Relaxed structures from a DFT study of the aqueous equilibrium [CrO2(O2)(OH)]⁻ ⇌ [CrO3(O2)]²⁻ + H⁺; ligand, in any protonation state: peroxide

They can include metastable forms and fragments. Learned potentials proposed many of the starting structures.

A dissolved species (1 Cr and 5 O atoms, charge -2, singlet), relaxed in B3LYP-D4 in a continuum of water:
6
pbc="F F F"
Cr 0.251 0.406 0.068
O -0.615 -0.755 -0.943
O -1.098 -1.825 -0.147
O 0.748 1.565 -0.934
O 1.496 -0.366 0.77
O -0.783 0.974 1.186

A dissolved species with 12 outer waters (1 Cr, 24 H and 17 O atoms, charge -2, singlet), relaxed in B3LYP-D4 in a continuum of water:
42
pbc="F F F"
Cr -1.175 0.301 -0.256
O -1.323 -1.112 -1.306
O -1.251 -2.275 -0.494
O -1.321 1.565 -1.236
O 0.289 0.279 0.457
O -2.346 0.27 0.857
O 0.513 4.022 -4.59
H 0.723 3.535 -3.753
H 1.071 4.813 -4.559
O 3.502 -1.748 1.78
H 3.233 -1.513 0.858
H 3.81 -2.666 1.725
O -1.625 1.788 3.131
H -1.927 1.204 2.404
H -0.986 1.246 3.652
O 1.062 -3.284 -1.25
H 1.289 -3.997 -0.635
H 0.162 -2.947 -0.942
O 0.215 0.297 4.58
H 0.516 -0.354 3.892
H 0.989 0.854 4.752
O 0.834 -1.435 2.589
H 0.56 -0.878 1.827
H 1.788 -1.604 2.417
O -4.932 -0.568 -1.371
H -5.816 -0.822 -1.675
H -4.56 -1.393 -0.972
O 1.076 2.651 -2.281
H 1.654 1.88 -2.494
H 0.253 2.264 -1.914
O 2.71 0.505 -2.92
H 2.685 -0.084 -2.123
H 3.636 0.777 -3.004
O 2.446 -1.02 -0.669
H 1.713 -0.489 -0.279
H 2.001 -1.874 -0.917
O -0.099 3.562 1.662
H -0.09 4.396 2.153
H -0.644 2.951 2.216
O -3.813 -2.822 -0.227
H -3.999 -3.608 -0.76
H -2.823 -2.665 -0.324

A dissolved species with 12 outer waters (1 Cr, 24 H and 17 O atoms, charge -2, singlet), relaxed in B3LYP-D4 in a continuum of water:
42
pbc="F F F"
Cr -0.3 0.659 -0.068
O -0.389 -0.413 -1.469
O -0.675 -1.761 -1.146
O 0.034 2.114 -0.676
O 0.869 0.13 0.908
O -1.728 0.647 0.706
O 1.588 -2.878 -1.985
H 1.58 -3.813 -1.731
H 0.698 -2.522 -1.698
O -1.744 -1.288 2.725
H -1.219 -2.003 2.291
H -1.829 -0.615 2.015
O 1.276 2.517 -4.504
H 1.777 2.557 -3.647
H 1.514 3.332 -4.971
O 2.459 2.605 -2.057
H 3.095 1.863 -1.905
H 1.684 2.408 -1.492
O 4.263 0.559 -1.716
H 3.831 -0.14 -1.154
H 5.035 0.849 -1.207
O -0.191 -2.991 1.226
H -0.58 -3.859 1.043
H -0.315 -2.475 0.386
O -3.821 0.298 4.046
H -3.309 -0.468 3.729
H -3.265 1.057 3.767
O -1.898 2.197 3.105
H -1.88 1.799 2.211
H -1.218 1.679 3.591
O 3.009 -1.316 -0.218
H 2.545 -1.92 -0.848
H 2.284 -0.824 0.222
O -0.166 0.322 4.303
H -0.395 0.175 5.233
H -0.69 -0.353 3.802
O -3.329 -1.979 -0.825
H -2.348 -1.885 -0.975
H -3.706 -2.088 -1.709
O -1.226 2.673 -3.237
H -0.388 2.635 -3.752
H -0.935 2.513 -2.32
